Relaxed structures: PdPtSn2S6

In PdPtSn2S6, every Pt atom was replaced by Ni or Cu. Each began in the structure of PdPtSn2S6, and the atoms and the lattice relaxed within its symmetry.

NiPdSn2S6 (Cm), relaxed in rev-vdW-DF2 (VASP):
{"group": "Cm", "cell": {"a": 14.77, "b": 3.537, "c": 9.119, "beta": 107.52}, "sites": [["Ni", "2a", 0.3788, 0.5, 0.5274], ["Pd", "2a", 0.1234, 0, 0.4724], ["S", "2a", 0.0855, 0.5, 0.2958], ["S", "2a", 0.129, 0, 0.9991], ["S", "2a", 0.1887, 0.5, 0.6423], ["S", "2a", 0.3197, 0, 0.3742], ["S", "2a", 0.3632, 0.5, 0.002], ["S", "2a", 0.4134, 0, 0.6867], ["Sn", "2a", 0.087, 0.5, 0.8123], ["Sn", "2a", 0.4113, 0, 0.1878]]}

CuPdSn2S6 (Cm), spin-polarized, relaxed in rev-vdW-DF2 (VASP):
{"group": "Cm", "cell": {"a": 14.545, "b": 3.599, "c": 9.103, "beta": 105.01}, "sites": [["Cu", "2a", 0.3795, 0.5, 0.5316], ["Pd", "2a", 0.1175, 0, 0.4682], ["S", "2a", 0.08, 0.5, 0.2964], ["S", "2a", 0.1377, 0, 0.0005], ["S", "2a", 0.1846, 0.5, 0.6306], ["S", "2a", 0.3132, 0, 0.3694], ["S", "2a", 0.369, 0.5, 0.0007], ["S", "2a", 0.4209, 0, 0.6995], ["Sn", "2a", 0.0911, 0.5, 0.8207], ["Sn", "2a", 0.4065, 0, 0.1824]]}

NiPdSn2S6 (Cm), held on the lattice of PdPtSn2S6, relaxed in r2SCAN+rVV10 (VASP):
{"group": "Cm", "cell": {"a": 14.814, "b": 3.592, "c": 9.302, "beta": 108.98}, "sites": [["Ni", "2a", 0.1192, 0, 0.475], ["Pd", "2a", 0.3784, 0.5, 0.5253], ["S", "2a", 0.0871, 0.5, 0.3174], ["S", "2a", 0.1355, 0, 0.9862], ["S", "2a", 0.1751, 0.5, 0.628], ["S", "2a", 0.3172, 0, 0.3574], ["S", "2a", 0.3719, 0.5, 0.0126], ["S", "2a", 0.4138, 0, 0.6983], ["Sn", "2a", 0.0868, 0.5, 0.8082], ["Sn", "2a", 0.415, 0, 0.1915]]}

NiPdSn2S6 (Cm), held on the lattice of PdPtSn2S6, relaxed in rev-vdW-DF2 (VASP):
{"group": "Cm", "cell": {"a": 14.859, "b": 3.613, "c": 9.222, "beta": 108.75}, "sites": [["Ni", "2a", 0.1212, 0, 0.4738], ["Pd", "2a", 0.3768, 0.5, 0.5266], ["S", "2a", 0.0882, 0.5, 0.316], ["S", "2a", 0.1361, 0, 0.9921], ["S", "2a", 0.1778, 0.5, 0.6266], ["S", "2a", 0.3145, 0, 0.3582], ["S", "2a", 0.3712, 0.5, 0.0066], ["S", "2a", 0.4128, 0, 0.7004], ["Sn", "2a", 0.0874, 0.5, 0.8099], ["Sn", "2a", 0.4141, 0, 0.1898]]}
